Relaxed structures: P42/mnm TaO2(101) on Fm-3m Au(111)

1 cell of TaO2(101) on 4 of Au(111), with [010] along [1-21]; the film is strained by +1.8% and +1.8% in the plane and −1.3% along its normal. The learned potential PET-MAD placed the film on the substrate, for up to three pairs of terminations. DFT then relaxed up to 6 Å on each side of the interface, with the rest of the substrate held and the rest of the film rigid, and the same atoms of each slab alone.

The interface (20 Au, 20 O and 10 Ta atoms), relaxed in r2SCAN+rVV10:
50
Lattice="0 5.0357 0 -5.8147 0 0 0 0 35.84" pbc="T T F"
Au -5.813 1.676 6.59
Au -2.906 1.676 6.59
Au -4.359 4.194 6.59
Au -1.452 4.194 6.59
Au -4.361 2.514 9.018
Au -1.454 2.514 9.018
Au -2.907 5.032 9.018
Au 0 5.032 9.018
Au -4.361 0.839 11.389
Au -1.454 0.839 11.389
Au -2.907 3.357 11.389
Au 0 3.357 11.389
Au -2.916 1.667 13.708
Au -0.021 1.665 13.711
Au -4.372 4.226 13.837
Au -1.466 4.259 13.768
Au -4.38 2.394 15.992
Au -1.48 2.58 15.977
Au -0.041 4.986 16.546
Au -2.942 5.034 16.554
O -5.668 2.418 18.56
O -2.757 2.623 18.561
Ta -4.226 1.272 18.768
Ta -1.319 3.769 18.776
O -2.23 0.205 19.656
O -5.136 4.839 19.653
O -4.087 2.207 20.704
O -1.181 2.841 20.711
Ta -2.273 1.319 21.368
Ta -5.179 3.727 21.367
O -0.657 0.184 22.011
O -3.565 4.866 22.015
O -2.618 2.312 23.184
O -5.526 2.736 23.181
Ta -0.936 1.264 23.734
Ta -3.842 3.782 23.735
O -5.055 0.286 24.455
O -2.148 4.761 24.453
O -0.92 2.272 25.512
O -3.825 2.773 25.512
Ta -4.961 1.344 26.293
Ta -2.054 3.7 26.296
O -3.346 0.143 26.796
O -0.437 4.899 26.798
O -5.217 2.368 28.104
O -2.312 2.672 28.101
Ta -3.612 1.099 28.53
Ta -0.703 3.943 28.534
O -1.954 0.095 29.243
O -4.861 4.945 29.238

The strained slab of P42/mnm TaO2(101) alone (20 O and 10 Ta atoms), relaxed in r2SCAN+rVV10:
30
Lattice="0 5.0357 0 -5.8147 0 0 0 0 24" pbc="T T F"
O -5.408 2.428 6.516
O -2.5 2.625 6.515
Ta -3.807 1.442 7.263
Ta -0.9 3.61 7.263
O -2.184 0.152 7.643
O -5.092 4.902 7.644
O -4.015 2.346 8.954
O -1.108 2.707 8.955
Ta -2.362 1.201 9.536
Ta -5.269 3.852 9.537
O -0.643 0.211 10.255
O -3.551 4.843 10.256
O -2.589 2.313 11.326
O -5.497 2.74 11.327
Ta -0.958 1.268 11.938
Ta -3.865 3.786 11.938
O -5.077 0.29 12.659
O -2.171 4.765 12.656
O -0.943 2.276 13.716
O -3.848 2.777 13.715
Ta -4.984 1.348 14.496
Ta -2.077 3.704 14.499
O -3.368 0.147 14.999
O -0.46 4.903 15.001
O -5.239 2.372 16.307
O -2.335 2.676 16.305
Ta -3.634 1.103 16.733
Ta -0.726 3.947 16.737
O -1.977 0.099 17.446
O -4.884 4.949 17.441
